Relaxed structures: P21/m MoTe2(001) on Fm-3m Au(111)

6 cells of MoTe2(001) on 19 of Au(111), with [1-30] along [2-53]; the film is strained by +4.6% and +0.1% in the plane and −3.5% along its normal. The learned potential PET-MAD placed the film on the substrate, for up to three pairs of terminations. DFT then relaxed up to 6 Å on each side of the interface, with the rest of the substrate held and the rest of the film rigid, and the same atoms of each slab alone.

The strained slab of P21/m MoTe2(001) alone (24 Mo and 48 Te atoms), relaxed in r2SCAN+rVV10:
72
Lattice="-1.4537 -12.5892 0 10.1757 -7.5535 0 0 0 24" pbc="T T F"
Te 4.185 -13.296 6.583
Te 6.364 -10.357 6.587
Te -0.904 -9.517 6.586
Te 8.546 -7.421 6.584
Te 1.277 -6.581 6.585
Te 3.458 -3.642 6.587
Te 5.609 -16.624 7.174
Te 7.787 -13.685 7.17
Te 0.519 -12.845 7.169
Te 2.701 -9.91 7.173
Te 4.88 -6.97 7.17
Te -0.206 -3.196 7.173
Mo 8.671 -18.902 8.496
Mo 3.588 -15.123 8.498
Mo 5.761 -12.191 8.497
Mo 7.948 -9.249 8.498
Mo 0.679 -8.411 8.498
Mo 2.856 -5.473 8.497
Mo 7.943 -16.077 8.711
Mo 2.849 -12.309 8.709
Mo 5.035 -9.364 8.712
Mo 7.21 -6.433 8.709
Mo -0.059 -5.595 8.71
Mo 2.128 -2.649 8.711
Te 5.92 -14.582 9.987
Te 8.099 -11.648 9.986
Te 0.831 -10.809 9.986
Te 3.012 -7.867 9.986
Te 5.192 -4.933 9.986
Te 0.105 -1.153 9.986
Te 7.335 -17.909 10.618
Te 2.252 -14.134 10.622
Te 4.428 -11.195 10.619
Te 6.612 -8.259 10.623
Te -0.656 -7.419 10.623
Te 1.52 -4.481 10.619
Te 4.634 -15.899 13.354
Te 6.814 -12.962 13.354
Te -0.454 -12.123 13.354
Te 8.995 -10.024 13.354
Te 1.726 -9.185 13.354
Te 3.907 -6.248 13.354
Te 8.301 -16.353 13.981
Te 3.213 -12.577 13.981
Te 5.393 -9.639 13.981
Te 7.574 -6.702 13.981
Te 0.305 -5.862 13.981
Te 2.486 -2.925 13.981
Mo 5.224 -14.065 15.264
Mo 7.404 -11.127 15.264
Mo 0.136 -10.288 15.264
Mo 9.585 -8.19 15.264
Mo 2.316 -7.351 15.264
Mo 4.497 -4.413 15.264
Mo 5.957 -16.903 15.465
Mo 8.137 -13.966 15.465
Mo 0.869 -13.127 15.465
Mo 3.049 -10.189 15.465
Mo 5.23 -7.251 15.465
Mo 0.142 -3.475 15.465
Te 7.969 -18.392 16.785
Te 2.881 -14.615 16.785
Te 5.062 -11.678 16.785
Te 7.242 -8.74 16.785
Te -0.026 -7.901 16.785
Te 2.155 -4.963 16.785
Te 6.543 -15.057 17.385
Te 8.724 -12.119 17.385
Te 1.456 -11.28 17.385
Te 3.636 -8.343 17.385
Te 5.817 -5.405 17.385
Te 0.729 -1.628 17.385

The interface (95 Au, 24 Mo and 48 Te atoms), relaxed in r2SCAN+rVV10:
167
Lattice="-1.4537 -12.5892 0 10.1757 -7.5535 0 0 0 35.84" pbc="T T F"
Au 8.724 -18.467 6.529
Au 4.363 -15.949 6.529
Au 7.27 -15.949 6.529
Au 0.002 -13.431 6.529
Au 2.909 -13.431 6.529
Au 5.816 -13.431 6.529
Au 8.724 -13.431 6.529
Au 1.455 -10.913 6.529
Au 4.362 -10.913 6.529
Au 7.27 -10.913 6.529
Au 0.002 -8.395 6.529
Au 2.909 -8.396 6.529
Au 5.816 -8.396 6.529
Au 8.724 -8.395 6.529
Au 1.455 -5.878 6.529
Au 4.362 -5.878 6.529
Au 7.27 -5.878 6.529
Au 0.002 -3.36 6.529
Au 2.909 -3.36 6.529
Au 7.269 -17.629 8.957
Au 2.908 -15.111 8.957
Au 5.815 -15.111 8.957
Au 8.722 -15.111 8.957
Au 1.454 -12.593 8.957
Au 4.361 -12.593 8.957
Au 7.269 -12.593 8.957
Au 0 -10.075 8.957
Au 2.908 -10.075 8.957
Au 5.815 -10.075 8.957
Au 8.722 -10.075 8.957
Au 1.454 -7.558 8.957
Au 4.361 -7.558 8.957
Au 7.269 -7.558 8.957
Au 0 -5.04 8.957
Au 2.908 -5.04 8.957
Au 5.815 -5.04 8.957
Au 1.454 -2.522 8.957
Au 0 -0.004 8.957
Au 5.815 -16.786 11.328
Au 8.722 -16.786 11.328
Au 1.454 -14.268 11.328
Au 4.361 -14.268 11.328
Au 7.268 -14.268 11.328
Au 0 -11.75 11.328
Au 2.907 -11.75 11.328
Au 5.815 -11.75 11.328
Au 8.722 -11.75 11.328
Au 1.454 -9.232 11.328
Au 4.361 -9.232 11.328
Au 7.268 -9.232 11.328
Au 0 -6.714 11.328
Au 2.907 -6.714 11.328
Au 5.815 -6.714 11.328
Au 8.722 -6.714 11.328
Au 1.454 -4.196 11.328
Au 4.361 -4.196 11.328
Au 0 -1.679 11.328
Au 4.349 -15.947 13.62
Au 5.802 -13.411 13.649
Au -0.042 -8.394 13.627
Au 2.905 -8.386 13.642
Au 4.356 -5.875 13.647
Au 8.72 -18.497 13.67
Au 7.27 -15.954 13.654
Au 2.898 -13.422 13.663
Au 8.707 -13.405 13.738
Au 1.457 -10.949 13.659
Au 4.375 -10.869 13.69
Au 7.235 -10.892 13.716
Au 8.721 -8.387 13.73
Au 1.404 -5.857 13.661
Au 7.286 -5.897 13.698
Au 2.878 -3.36 13.694
Au 0.01 -13.476 13.754
Au 5.844 -8.379 13.756
Au 0.01 -3.373 13.771
Au 5.813 -15.115 15.943
Au -0.011 -10.111 15.95
Au 1.373 -7.568 15.927
Au 2.885 -15.098 15.981
Au 4.342 -12.551 16.013
Au 7.209 -12.591 16.047
Au 2.897 -10.057 16.018
Au 8.683 -10.078 15.99
Au 4.298 -7.52 16.035
Au 2.822 -5.052 15.999
Au 5.799 -5.042 15.961
Au 7.276 -17.624 16.082
Au 8.662 -15.177 16.107
Au 1.521 -12.606 16.149
Au 0.047 -0.039 16.056
Au 5.718 -9.97 16.237
Au 7.24 -7.476 16.237
Au -0.083 -5.142 16.253
Au 1.476 -2.586 16.269
Te 4.251 -16.056 18.442
Te 1.329 -9.325 18.459
Te 3.458 -6.295 18.615
Te 6.354 -12.935 18.72
Te 8.621 -10.116 18.65
Te -0.981 -12.155 18.753
Te 2.719 -12.723 19.082
Te 7.184 -6.854 19.12
Te -0.097 -5.902 19.135
Te 7.904 -16.328 19.157
Te 5.016 -9.663 19.197
Te 2.058 -2.944 19.159
Mo 4.683 -14.318 20.429
Mo 1.837 -7.56 20.403
Mo 4.166 -4.387 20.446
Mo -0.195 -10.209 20.486
Mo 5.535 -17.046 20.6
Mo 7.083 -11.067 20.557
Mo 2.589 -10.396 20.584
Mo 9.092 -8.381 20.569
Mo 7.82 -13.861 20.7
Mo 0.425 -13.184 20.736
Mo 4.924 -7.16 20.651
Mo -0.212 -3.56 20.722
Te 7.619 -18.473 21.909
Te 4.683 -11.847 21.864
Te 1.846 -5.108 21.908
Te 2.476 -14.686 22.005
Te -0.395 -7.914 21.986
Te 6.823 -8.756 22.071
Te 3.298 -8.482 22.428
Te 6.186 -15.163 22.472
Te 1.077 -11.332 22.596
Te 5.454 -5.417 22.598
Te 8.374 -12.144 22.675
Te 0.37 -1.74 22.656
Te 9.009 -17.232 25.311
Te 3.922 -13.455 25.311
Te 6.102 -10.518 25.311
Te 8.283 -7.58 25.311
Te 1.014 -6.741 25.311
Te 3.195 -3.803 25.311
Te 5.347 -16.784 25.948
Te 7.527 -13.847 25.948
Te 0.259 -13.007 25.948
Te 9.708 -10.909 25.948
Te 2.44 -10.07 25.948
Te 4.62 -7.132 25.948
Mo 8.425 -19.08 27.222
Mo 3.337 -15.303 27.222
Mo 5.518 -12.365 27.222
Mo 7.698 -9.428 27.222
Mo 0.43 -8.589 27.222
Mo 2.61 -5.651 27.222
Mo 7.688 -16.243 27.427
Mo 2.6 -12.466 27.427
Mo 4.781 -9.529 27.427
Mo 6.962 -6.591 27.427
Mo -0.307 -5.752 27.427
Mo 1.874 -2.815 27.427
Te 5.669 -14.753 28.75
Te 7.849 -11.815 28.75
Te 0.581 -10.976 28.75
Te 2.762 -8.038 28.75
Te 4.942 -5.101 28.75
Te -0.146 -1.324 28.75
Te 7.106 -18.086 29.342
Te 9.286 -15.148 29.342
Te 2.018 -14.309 29.342
Te 4.199 -11.371 29.342
Te 6.379 -8.434 29.342
Te 1.291 -4.657 29.342

The strained slab of P21/m MoTe2(001) alone (24 Mo and 48 Te atoms), relaxed in r2SCAN+rVV10:
72
Lattice="-1.4537 -12.5892 0 10.1757 -7.5535 0 0 0 24" pbc="T T F"
Te 4.338 -16.02 6.588
Te 6.52 -13.082 6.582
Te -0.749 -12.242 6.582
Te 8.7 -10.145 6.588
Te 1.431 -9.306 6.588
Te 3.612 -6.368 6.582
Te 8.002 -16.468 7.174
Te 2.918 -12.692 7.17
Te 5.095 -9.754 7.174
Te 7.279 -6.817 7.17
Te 0.01 -5.977 7.17
Te 2.187 -3.04 7.173
Mo 4.943 -14.186 8.497
Mo 7.115 -11.255 8.498
Mo -0.153 -10.416 8.498
Mo 9.304 -8.311 8.497
Mo 2.035 -7.472 8.497
Mo 4.208 -4.541 8.498
Mo 5.667 -17.014 8.711
Mo 7.856 -14.068 8.708
Mo 0.587 -13.23 8.708
Mo 2.761 -10.299 8.711
Mo 4.948 -7.354 8.708
Mo -0.147 -3.585 8.711
Te 7.69 -18.51 9.986
Te 2.605 -14.729 9.984
Te 4.783 -11.795 9.985
Te 6.966 -8.855 9.985
Te -0.303 -8.015 9.985
Te 1.876 -5.081 9.986
Te 6.277 -15.182 10.618
Te 8.453 -12.244 10.623
Te 1.185 -11.405 10.622
Te 3.37 -8.468 10.618
Te 5.545 -5.53 10.623
Te 0.462 -1.754 10.619
Te 8.999 -17.203 13.345
Te 3.911 -13.427 13.345
Te 6.092 -10.489 13.345
Te 8.272 -7.552 13.345
Te 1.004 -6.712 13.345
Te 3.184 -3.775 13.345
Te 5.337 -16.756 13.982
Te 7.517 -13.818 13.982
Te 0.249 -12.979 13.982
Te 9.698 -10.88 13.982
Te 2.429 -10.041 13.982
Te 4.61 -7.104 13.982
Mo 8.415 -19.051 15.256
Mo 3.327 -15.274 15.256
Mo 5.507 -12.337 15.256
Mo 7.688 -9.399 15.256
Mo 0.419 -8.56 15.256
Mo 2.6 -5.623 15.256
Mo 7.678 -16.215 15.46
Mo 2.59 -12.438 15.46
Mo 4.771 -9.5 15.46
Mo 6.951 -6.563 15.46
Mo -0.317 -5.724 15.46
Mo 1.863 -2.786 15.46
Te 5.659 -14.724 16.784
Te 7.839 -11.787 16.784
Te 0.571 -10.947 16.784
Te 10.02 -8.849 16.784
Te 2.751 -8.01 16.784
Te 4.932 -5.072 16.784
Te 7.095 -18.057 17.376
Te 9.276 -15.12 17.376
Te 2.008 -14.28 17.376
Te 4.188 -11.343 17.376
Te 6.369 -8.405 17.376
Te 1.281 -4.629 17.376
